Relaxed surfaces of CoTiW2 (Fm-3m)

Miller indices refer to the conventional cell with roughly a = 6.1 Å. A slab's termination, or an adsorbate's site, needn't be the most stable one. Unless it was free, the lattice is the bulk crystal's, which may come from another functional.

A (100) slab (8 Co, 8 Ti and 16 W atoms), relaxed in PBEsol:
32
Lattice="4.3034 0 0 0 8.6007 0 0 0 26.9177" pbc="T T F"
W 2.152 0.071 7.501
Ti 0 7.255 8.022
W 0 1.396 8.081
Ti 0 4.162 8.789
Co 2.152 2.485 8.962
Co 2.152 6.291 9.06
W 2.152 0.109 9.956
W 0 1.942 10.514
W 2.152 4.326 10.479
W 0 6.557 10.453
Ti 2.152 2.119 11.935
Co 0 4.357 11.86
Ti 2.152 6.515 11.933
Co 0 8.553 12.008
W 0 2.237 13.405
W 0 6.419 13.443
W 2.152 0.042 13.474
W 2.152 4.224 13.512
Co 2.152 6.508 14.908
Ti 0 4.342 14.982
Ti 0 8.547 14.984
Co 2.152 2.104 15.057
W 0 2.135 16.438
W 2.152 4.518 16.402
W 2.152 8.505 16.464
W 0 6.352 16.96
Co 0 0.17 17.857
Co 0 3.975 17.955
Ti 2.152 2.299 18.128
W 2.152 5.064 18.836
Ti 2.152 7.806 18.895
W 0 6.39 19.416

A (100) slab (8 Co, 8 Ti and 16 W atoms), relaxed in PBEsol with the first 16 atoms held:
32
Lattice="4.3034 0 0 0 8.6007 0 0 0 25.3917" pbc="T T F"
Co 0 0 10.412
Ti 2.152 2.15 10.412
Co 0 4.3 10.412
Ti 2.152 6.451 10.412
W 0 2.159 11.928
W 2.152 4.295 11.938
W 0 6.459 11.928
W 2.152 8.595 11.938
Ti 0 0.003 13.454
Co 2.152 2.153 13.454
Ti 0 4.303 13.454
Co 2.152 6.454 13.454
W 2.152 0.012 14.97
W 0 2.148 14.98
W 2.152 4.312 14.97
W 0 6.448 14.98
Ti 0 4.286 7.23
Ti 0 8.587 7.23
Co 2.152 2.194 7.651
Co 2.152 6.494 7.651
W 2.152 0.013 8.826
W 0 2.135 8.832
W 2.152 4.313 8.826
W 0 6.436 8.832
Co 0 0.082 16.459
Ti 2.152 2.126 16.504
Co 0 4.382 16.459
Ti 2.152 6.427 16.504
W 0 2.475 17.92
W 2.152 4.126 17.927
W 0 6.776 17.92
W 2.152 8.427 17.928

A (110) slab (10 Co, 10 Ti and 20 W atoms), relaxed in PBEsol:
40
Lattice="7.4467 0 0 -2.4869 7.0266 0 0 0 23.3468" pbc="T T F"
Ti 1.24 1.757 7.204
Ti 3.72 5.27 7.204
Co 3.723 0 7.513
W 6.161 0.905 7.499
W 3.765 2.608 7.499
Co -1.243 3.513 7.513
W 1.194 4.418 7.499
W -1.201 6.121 7.499
Co 0 0 9.547
W 2.438 0.906 9.457
Ti 4.963 1.757 9.549
W 0.042 2.607 9.457
Co 2.48 3.513 9.547
W 4.918 4.419 9.457
Ti -0.004 5.27 9.549
W 2.522 6.121 9.457
Co 3.723 0 11.673
W 6.206 0.87 11.673
Ti 1.24 1.757 11.673
W 3.721 2.644 11.673
Co -1.243 3.513 11.673
W 1.239 4.383 11.673
Ti 3.72 5.27 11.673
W -1.246 6.157 11.673
Co 0 0 13.8
Ti 4.963 1.757 13.798
Co 2.48 3.513 13.8
Ti -0.004 5.27 13.798
W 2.438 0.906 13.89
W 0.042 2.607 13.89
W 4.918 4.419 13.89
W 2.522 6.121 13.89
Co 3.723 0 15.834
W 6.161 0.905 15.847
W 3.765 2.608 15.847
Co -1.243 3.513 15.834
W 1.194 4.418 15.847
W -1.201 6.121 15.847
Ti 1.24 1.757 16.143
Ti 3.72 5.27 16.143

A (311) slab (12 Co, 12 Ti and 24 W atoms), relaxed in PBEsol with the first 18 atoms held:
48
Lattice="4.3034 0 0 0 14.258 0 0 0 25.7495" pbc="T T F"
Ti 0 5.184 11.04
Ti 2.152 12.313 11.04
W 0 2.584 11.5
W 2.152 9.713 11.5
Co 0 0 11.957
Co 2.152 7.129 11.957
W 2.152 4.545 12.414
W 0 11.675 12.414
Ti 2.152 1.945 12.875
Ti 0 9.074 12.875
W 0 6.473 13.335
W 2.152 13.602 13.335
Co 0 3.889 13.792
Co 2.152 11.018 13.792
W 0 1.306 14.249
W 2.152 8.435 14.249
Ti 2.152 5.834 14.71
Ti 0 12.963 14.71
Ti 0 13.173 7.259
W 0 9.984 8.01
W 2.152 2.662 8.073
Co 2.152 13.96 8.375
Co 0 6.757 8.605
W 2.152 11.318 8.627
W 0 4.061 8.694
Ti 0 1.337 9.035
Ti 2.152 8.498 8.962
W 2.152 5.588 9.429
W 0 12.79 9.601
Co 0 10.289 10.238
Co 2.152 3.113 10.287
W 2.152 0.619 10.569
W 0 7.799 10.593
W 2.152 3.269 15.181
W 0 10.348 15.156
Co 2.152 0.776 15.462
Co 0 7.858 15.511
W 0 5.356 16.149
W 2.152 12.559 16.322
Ti 0 2.55 16.715
Ti 2.152 9.651 16.787
W 2.152 6.83 17.121
Co 0 11.388 17.144
W 0 14.085 17.055
Co 2.152 4.19 17.373
W 2.152 1.223 17.678
W 0 8.163 17.739
Ti 0 4.973 18.49

A (111) slab (8 Co, 8 Ti and 16 W atoms, net moment 2 μB), relaxed in PBEsol with the first 14 atoms held:
32
Lattice="4.3034 0 0 0 7.4537 0 0 0 28.7799" pbc="T T F"
Ti 0 0 11.749
Ti 2.152 3.727 11.749
W 2.152 1.242 12.617
W 0 4.969 12.617
Co 0 2.485 13.504
Co 2.152 6.211 13.504
W 0 0 14.39
W 2.152 3.727 14.39
Ti 2.152 1.242 15.259
Ti 0 4.969 15.259
W 0 2.485 16.127
W 2.152 6.211 16.127
Co 0 0 17.014
Co 2.152 3.727 17.014
Ti 2.152 6.681 7.789
W 0 5.071 7.913
Ti 0 2.304 8.117
W 2.152 3.974 9.031
W 0 7.306 9.191
Co 2.152 1.357 9.962
Co 0 4.893 10.307
W 2.152 6.232 10.586
W 0 2.447 10.71
W 2.152 1.328 17.878
W 0 4.884 17.894
Ti 2.152 6.206 18.682
Ti 0 2.515 18.928
W 2.152 3.775 19.746
W 0 7.424 19.703
Co 2.152 1.21 20.212
Co 0 5.092 20.345
W 2.152 6.236 21.064

A (331) slab (16 Co, 16 Ti and 32 W atoms, net moment 3.1 μB), relaxed in PBEsol:
64
Lattice="4.3034 0 0 0 18.7469 0 0 0 25.9044" pbc="T T F"
Ti 2.152 7.088 7.44
Co 0 0.747 7.781
W 2.152 18.177 7.861
Ti 0 16.664 7.977
W 0 8.324 8.288
W 0 5.809 8.513
W 2.152 15.246 8.534
Co 2.152 4.334 8.925
Co 0 13.877 8.908
W 0 3.037 9.037
Ti 0 10.933 9.237
W 2.152 12.431 9.251
Ti 2.152 1.517 9.37
W 2.152 9.307 9.521
W 0 18.718 9.908
W 2.152 6.624 10.078
Co 2.152 17.291 10.113
W 0 15.827 10.502
Co 0 7.833 10.592
Ti 0 4.96 10.88
Ti 2.152 14.355 10.891
W 0 12.8 11.147
W 2.152 3.444 11.174
Co 0 2.015 11.449
Co 2.152 11.301 11.54
W 0 9.941 11.839
W 2.152 0.492 11.929
Ti 2.152 8.391 12.232
Ti 0 17.732 12.299
W 2.152 16.29 12.641
W 0 6.887 12.725
Co 2.152 5.445 12.878
Co 0 14.761 13.026
W 2.152 13.319 13.179
W 0 3.917 13.264
Ti 2.152 2.474 13.606
Ti 0 11.816 13.672
W 0 0.968 13.975
W 2.152 10.265 14.066
Co 0 8.905 14.364
Co 2.152 18.191 14.456
W 0 16.762 14.73
W 2.152 7.406 14.758
Ti 0 5.851 15.013
Ti 2.152 15.246 15.025
Co 2.152 12.373 15.312
W 2.152 4.379 15.402
Co 0 2.915 15.792
W 0 13.582 15.826
W 2.152 1.488 15.996
W 0 10.899 16.383
Ti 0 18.69 16.535
W 0 7.776 16.653
Ti 2.152 9.273 16.668
W 2.152 17.169 16.867
Co 2.152 6.329 16.996
Co 0 15.872 16.98
W 0 4.96 17.371
W 2.152 14.397 17.392
W 2.152 11.882 17.616
Ti 2.152 3.543 17.927
W 0 2.029 18.044
Co 2.152 0.712 18.123
Ti 0 13.118 18.464

A (221) slab (22 Co, 22 Ti and 44 W atoms), relaxed in PBEsol:
88
Lattice="8.6007 0 0 0.0122 12.9061 0 0 0 25.9004" pbc="T T F"
Ti 0.004 3.254 7.273
Ti 4.304 3.254 7.273
W 2.153 1.923 7.978
W 6.453 1.923 7.978
Co 2.162 9.508 8.321
Co 6.462 9.508 8.321
W 0.012 10.777 8.447
W 4.312 10.777 8.447
W 2.155 4.4 8.468
W 6.455 4.4 8.468
Ti 2.164 12.184 8.786
Ti 6.464 12.184 8.786
W 0.003 0.824 9.11
W 4.303 0.824 9.11
Co 0.006 5.777 9.061
Co 4.307 5.777 9.061
W 2.16 7.073 9.335
W 6.46 7.073 9.335
Ti 0.011 8.543 9.793
Ti 4.311 8.543 9.793
W 0.005 3.385 9.956
W 4.305 3.385 9.956
Co 2.154 2.119 10.332
Co 6.454 2.119 10.332
W 2.162 10.008 10.509
W 6.462 10.008 10.509
Co 0.013 11.413 10.752
Co 4.313 11.413 10.752
Ti 2.157 4.943 10.915
Ti 6.458 4.943 10.915
W 0.009 6.462 11.39
W 4.309 6.462 11.39
W 2.165 12.835 11.422
W 6.465 12.835 11.422
Ti 0.003 1.437 11.919
Ti 4.303 1.437 11.919
Co 2.161 7.851 11.883
Co 6.462 7.851 11.883
W 0.012 9.3 12.443
W 4.312 9.3 12.443
W 2.154 2.884 12.577
W 6.454 2.884 12.577
Co 0.006 4.301 12.95
Co 4.306 4.301 12.95
Ti 2.162 10.754 12.95
Ti 6.463 10.754 12.95
W 2.159 5.718 13.324
W 6.459 5.718 13.324
W 0.012 12.208 13.457
W 4.313 12.208 13.457
Co 2.151 0.75 14.017
Co 6.451 0.75 14.017
Ti 0.009 7.164 13.981
Ti 4.31 7.164 13.981
W 0.004 2.14 14.511
W 4.304 2.14 14.511
W 2.16 8.673 14.478
W 6.46 8.673 14.478
Ti 2.155 3.658 14.986
Ti 6.455 3.658 14.986
Co 0.012 10.094 15.149
Co 4.312 10.094 15.149
W 2.163 11.5 15.392
W 6.463 11.5 15.392
Co 2.158 6.482 15.569
Co 6.459 6.482 15.569
W 0.007 5.216 15.944
W 4.308 5.216 15.944
Ti 0.001 0.059 16.107
Ti 4.302 0.059 16.107
W 2.153 1.528 16.565
W 6.453 1.528 16.565
Co 0.006 2.825 16.84
Co 4.306 2.825 16.84
W 0.01 7.778 16.791
W 4.31 7.778 16.791
Ti 2.161 9.323 17.115
Ti 6.461 9.323 17.115
W 2.158 4.202 17.432
W 6.458 4.202 17.432
W 0.012 10.73 17.453
W 4.313 10.73 17.453
Co 2.163 11.999 17.58
Co 6.463 11.999 17.58
W 2.159 6.678 17.922
W 6.46 6.678 17.922
Ti 0.008 5.347 18.627
Ti 4.309 5.347 18.627

A (211) slab (18 Co, 18 Ti and 36 W atoms), relaxed in PBEsol:
72
Lattice="4.3034 0 0 0 21.0598 0 0 0 24.6782" pbc="T T F"
Ti 0 5.853 6.991
Ti 0 16.383 6.991
W 0 8.272 7.566
W 0 18.802 7.566
Co 0 0.355 7.708
W 0 3.356 7.707
Co 0 10.885 7.709
W 0 13.886 7.707
Ti 2.152 1.86 8.381
Ti 2.152 12.39 8.382
Co 2.152 7.168 8.48
Co 2.152 17.698 8.479
W 2.152 4.591 8.556
W 2.152 9.658 8.574
W 2.152 15.121 8.556
W 2.152 20.188 8.574
W 0 6.076 9.621
W 0 16.605 9.621
W 0 0.946 9.887
Ti 0 8.788 9.902
W 0 11.476 9.887
Ti 0 19.317 9.902
Co 0 3.494 10.041
Co 0 14.024 10.042
W 2.152 2.551 11.025
W 2.152 7.8 11.038
W 2.152 13.081 11.025
W 2.152 18.33 11.038
Ti 2.152 5.237 11.107
Co 2.152 10.474 11.144
Ti 2.152 15.767 11.107
Co 2.152 21.004 11.143
Ti 0 1.755 12.339
Co 0 7.02 12.339
W 0 9.637 12.324
Ti 0 12.285 12.339
Co 0 17.55 12.339
W 0 20.167 12.324
W 0 4.403 12.354
W 0 14.933 12.354
Co 2.152 3.566 13.535
Co 2.152 14.096 13.535
W 2.152 6.239 13.641
Ti 2.152 8.803 13.572
W 2.152 16.769 13.641
Ti 2.152 19.333 13.571
W 2.152 0.958 13.653
W 2.152 11.488 13.654
Co 0 0.016 14.637
Co 0 10.546 14.637
W 0 2.564 14.791
Ti 0 5.252 14.776
W 0 13.094 14.792
Ti 0 15.782 14.776
W 0 7.964 15.057
W 0 18.494 15.057
W 2.152 4.382 16.104
W 2.152 9.449 16.122
W 2.152 14.912 16.105
W 2.152 19.978 16.122
Co 2.152 6.872 16.199
Co 2.152 17.402 16.199
Ti 2.152 1.65 16.297
Ti 2.152 12.18 16.297
W 0 0.154 16.971
Co 0 3.155 16.97
W 0 10.684 16.971
Co 0 13.685 16.97
W 0 5.768 17.112
W 0 16.298 17.112
Ti 0 8.186 17.687
Ti 0 18.716 17.687

A (210) slab (16 Co, 16 Ti and 32 W atoms), relaxed in PBEsol with the first 20 atoms held:
64
Lattice="7.4467 0 0 2.4869 11.1108 0 0 0 25.6306" pbc="T T F"
W 6.197 1.113 11.457
W 4.973 3.887 11.452
W 3.717 6.669 11.457
W 2.493 9.443 11.452
Co 3.723 1.667 12.135
Ti 2.483 4.444 12.135
Co 8.69 7.222 12.135
Ti 7.45 10 12.135
W 1.25 2.22 12.813
W 7.44 5.002 12.818
W 6.217 7.776 12.813
W 4.96 10.557 12.818
Co 0 0 13.496
Ti 6.207 2.778 13.496
Co 4.967 5.555 13.496
Ti 3.727 8.333 13.496
W 4.973 0.554 14.174
W 3.717 3.335 14.178
W 2.493 6.109 14.174
W 8.684 8.89 14.178
W 2.948 5.935 7.618
W 3.535 3.509 7.652
Ti 7.322 9.959 7.923
Ti 8.287 3.821 8.025
Co 2.944 1.133 8.195
Co 7.671 6.501 8.307
W 5.737 4.783 8.605
W 5.097 7.332 8.592
W 0.538 1.324 8.737
W 4.421 9.909 8.853
Ti 5.492 2.172 8.952
Ti 2.46 7.915 9.213
Co 9.029 10.566 9.471
Co 3.608 5.25 9.687
W 7.207 8.457 9.875
W 2.612 2.863 9.966
W 3.995 0.076 10.058
W 8.624 5.522 10.105
Co 7.448 3.334 10.712
Ti 1.384 0.52 10.817
Ti 6.161 6.146 10.771
Co 4.9 8.874 10.957
Co 1.31 3.902 14.675
Ti 2.338 1.146 14.815
Ti 7.496 6.631 14.859
Co 6.207 9.446 14.92
W 5.034 7.255 15.526
W 7.173 1.59 15.572
W 3.591 9.916 15.667
W 6.449 4.321 15.755
Co 2.607 7.524 15.944
Co 4.628 2.21 16.161
Ti 3.752 4.861 16.419
Ti 8.155 10.607 16.685
W 1.786 2.869 16.778
W 3.175 0.343 16.898
W 8.561 5.447 17.038
W 7.927 7.999 17.023
Co 5.988 6.279 17.324
Co 0.765 0.533 17.437
Ti 5.377 8.958 17.606
Ti 6.332 2.821 17.709
W 3.268 6.841 18.014
W 2.677 9.266 17.982
